Relaxed structures: InAs/In0.75Al0.25As0.4375P0.5625 on In0.75Al0.25As(001)

Each layer is strained to the substrate's lattice, and an alloy is one quasirandom cell.

Bulk In0.75Al0.25As0.4375P0.5625, strained in its (001) plane (4 Al, 7 As, 12 In and 9 P atoms), relaxed in r2SCAN+rVV10:
32
Lattice="8.4584 0 0 0 8.4584 0 0 0 11.4529" pbc="T T T"
In 4.297 4.274 0.695
In 4.255 8.413 0.656
In 8.395 4.291 0.791
In 8.442 8.403 0.754
As 2.143 4.33 2.216
P 6.316 4.331 2.253
As 2.136 8.359 2.251
As 6.328 8.369 2.287
In 6.354 2.185 3.65
Al 2.156 6.324 3.643
Al 6.304 6.28 3.611
In 2.099 2.135 3.691
As 8.447 6.225 4.946
P 4.241 6.321 4.867
P 4.25 2.124 5.065
P 8.43 2.228 5.151
In 4.247 4.277 6.422
In 4.296 8.399 6.373
In 8.389 8.441 6.424
Al 8.436 4.237 6.469
P 2.026 4.235 7.745
As 2.133 0.002 7.836
P 6.426 4.335 7.834
P 6.322 8.351 7.924
In 6.317 2.134 9.232
Al 6.313 6.323 9.209
In 2.146 2.188 9.281
In 2.141 6.279 9.261
P 4.348 6.317 10.592
As 8.341 6.332 10.615
P 4.248 2.138 10.735
As 8.445 2.13 10.771

A superlattice of the two layers (6 Al, 35 As, 42 In and 13 P atoms), relaxed in r2SCAN:
96
Lattice="8.4584 0 0 0 8.4584 0 0 0 35.8022" pbc="T T T"
In 0.007 4.235 0.78
In 4.225 4.261 0.772
In 4.235 8.423 0.758
In 8.454 8.449 0.768
As 2.119 4.243 2.329
As 6.342 4.242 2.32
As 2.119 8.443 2.309
As 6.341 8.444 2.318
In 2.122 2.11 3.855
In 6.337 2.114 3.854
In 2.114 6.348 3.882
In 6.345 6.343 3.88
As 0 2.112 5.404
As 4.23 2.113 5.417
As 0 6.346 5.428
As 4.23 6.346 5.428
In 0 0.005 6.969
In 4.23 0.003 6.974
In 0 4.224 6.965
In 4.229 4.227 6.97
As 2.113 0.001 8.521
As 6.346 0.001 8.522
As 2.114 4.23 8.519
As 6.345 4.23 8.52
In 2.114 2.116 10.068
In 6.345 2.116 10.07
In 2.114 6.344 10.072
In 6.345 6.345 10.074
As 0.001 2.116 11.616
As 4.228 2.116 11.614
As 0.002 6.345 11.627
As 4.228 6.346 11.626
In 0.004 0.008 13.171
In 4.226 0.009 13.171
In -0.001 4.225 13.171
In 4.23 4.224 13.169
As 2.114 0.018 14.729
As 6.344 0.017 14.713
As 2.116 4.216 14.719
As 6.343 4.217 14.72
In 2.115 6.342 16.246
In 6.342 6.351 16.239
In 2.107 2.123 16.303
In 6.352 2.113 16.291
As 4.235 2.116 17.847
As 8.455 6.344 17.775
As 4.232 6.351 17.786
As 8.453 2.124 17.865
In 4.265 4.257 19.359
In 8.421 4.275 19.375
In -0.001 8.423 19.36
In 4.23 8.438 19.373
As 2.12 4.314 20.878
P 6.338 4.331 20.853
As 2.103 8.375 20.931
As 6.356 8.371 20.92
Al 6.316 6.273 22.234
In 6.366 2.192 22.28
Al 2.143 6.32 22.289
In 2.083 2.138 22.365
P 4.247 6.318 23.489
As 8.441 6.219 23.592
P 4.26 2.125 23.697
P 8.416 2.229 23.812
In 4.3 8.397 25.005
Al 8.432 4.238 25.116
In 4.25 4.277 25.055
In 8.385 8.434 25.067
P 2.027 4.235 26.379
As 2.134 0.001 26.472
P 6.424 4.335 26.473
P 6.32 8.348 26.567
Al 6.312 6.318 27.844
In 6.321 2.136 27.872
In 2.142 2.191 27.918
In 2.138 6.275 27.899
P 4.35 6.303 29.218
As 8.336 6.325 29.257
P 4.249 2.147 29.366
As 8.444 2.133 29.421
In 4.261 8.409 30.709
In 4.305 4.275 30.794
In 8.44 8.395 30.846
In 8.388 4.295 30.904
As 2.15 4.339 32.314
As 2.161 8.344 32.302
P 6.31 4.33 32.385
As 6.306 8.361 32.358
In 2.129 2.112 33.734
Al 2.19 6.341 33.734
Al 6.273 6.303 33.723
In 6.328 2.152 33.75
As 0 6.339 34.981
P 4.234 6.334 35.03
P 0.004 2.115 35.157
P 4.225 2.118 35.189
